Relaxed structures: Fd-3m Si(110) on F-43m AlSb(110)

4 cells of Si(110) on 3 of AlSb(110), with [1-10] along [1-1-2]; the film is strained by −1.7% and −1.7% in the plane and +1.1% along its normal. The learned potential PET-MAD placed the film on the substrate, for up to three pairs of terminations. DFT then relaxed up to 6 Å on each side of the interface, with the rest of the substrate held and the rest of the film rigid, and the same atoms of each slab alone.

The strained slab of Fd-3m Si(110) alone (H8Si96), relaxed in r2SCAN+rVV10:
104
Lattice="4.3594 6.1652 0 -8.7189 6.1652 0 0 0 35.84" pbc="T T F"
Si -1.962 2.328 6.513
Si 0.218 5.41 6.513
Si -6.742 8.037 6.506
Si -4.562 11.12 6.506
Si -1.781 4.513 7.29
Si -6.92 5.855 7.286
Si 0.399 7.596 7.29
Si -4.74 8.937 7.286
Si -1.118 1.717 8.668
Si 1.118 2.447 8.666
Si -5.451 4.796 8.738
Si 1.061 4.8 8.668
Si 3.298 5.53 8.666
Si -3.261 5.559 8.737
Si -3.271 7.879 8.738
Si -1.082 8.642 8.737
Si -2.147 2.454 10.656
Si -2.174 4.785 10.691
Si 0.032 5.536 10.656
Si -6.539 5.559 10.693
Si -6.566 7.889 10.656
Si 0.005 7.868 10.691
Si -4.359 8.642 10.693
Si -4.386 10.972 10.656
Si -1.095 1.71 12.624
Si 1.101 2.468 12.624
Si -5.455 4.793 12.624
Si 1.085 4.793 12.624
Si -3.258 5.55 12.624
Si 3.281 5.55 12.624
Si -3.275 7.875 12.624
Si -1.078 8.633 12.624
Si -2.168 2.468 14.566
Si -2.185 4.793 14.566
Si -6.528 5.55 14.566
Si 0.012 5.55 14.566
Si -6.544 7.875 14.566
Si -0.005 7.875 14.566
Si -4.348 8.633 14.566
Si -4.365 10.958 14.566
Si -1.095 1.71 16.508
Si 1.101 2.468 16.508
Si -5.455 4.793 16.508
Si 1.085 4.793 16.508
Si -3.258 5.55 16.508
Si 3.281 5.55 16.508
Si -3.275 7.875 16.508
Si -1.078 8.633 16.508
Si -2.168 2.468 18.45
Si -2.185 4.793 18.45
Si -6.528 5.55 18.45
Si 0.012 5.55 18.45
Si -6.544 7.875 18.45
Si -0.005 7.875 18.45
Si -4.348 8.633 18.45
Si -4.365 10.958 18.45
Si -1.095 1.71 20.392
Si 1.101 2.468 20.391
Si -5.455 4.793 20.392
Si 1.085 4.793 20.392
Si -3.258 5.55 20.391
Si 3.281 5.55 20.391
Si -3.275 7.875 20.392
Si -1.078 8.633 20.391
Si -2.168 2.468 22.333
Si -2.185 4.793 22.334
Si -6.528 5.55 22.333
Si 0.012 5.55 22.333
Si -6.544 7.875 22.334
Si -0.005 7.875 22.334
Si -4.348 8.633 22.333
Si -4.365 10.958 22.334
Si -1.093 1.712 24.268
Si 1.102 2.472 24.267
Si -5.452 4.794 24.268
Si 1.087 4.794 24.268
Si -3.258 5.555 24.267
Si 3.281 5.555 24.267
Si -3.272 7.877 24.268
Si -1.078 8.637 24.267
Si -2.166 2.472 26.202
Si -2.186 4.798 26.204
Si -6.525 5.555 26.202
Si 0.014 5.555 26.202
Si -6.545 7.881 26.204
Si -0.006 7.881 26.204
Si -4.345 8.637 26.202
Si -4.365 10.963 26.204
Si -1.09 1.715 28.134
Si 1.098 2.479 28.133
Si -5.449 4.797 28.134
Si 1.09 4.797 28.134
Si -3.261 5.562 28.133
Si 3.278 5.562 28.133
Si -3.27 7.88 28.134
Si -1.081 8.645 28.133
H -1.825 2.236 29.325
H -2.526 5.046 29.327
H -6.184 5.319 29.325
H 0.355 5.319 29.325
H -6.886 8.128 29.327
H -0.347 8.128 29.327
H -4.005 8.401 29.325
H -4.706 11.211 29.327
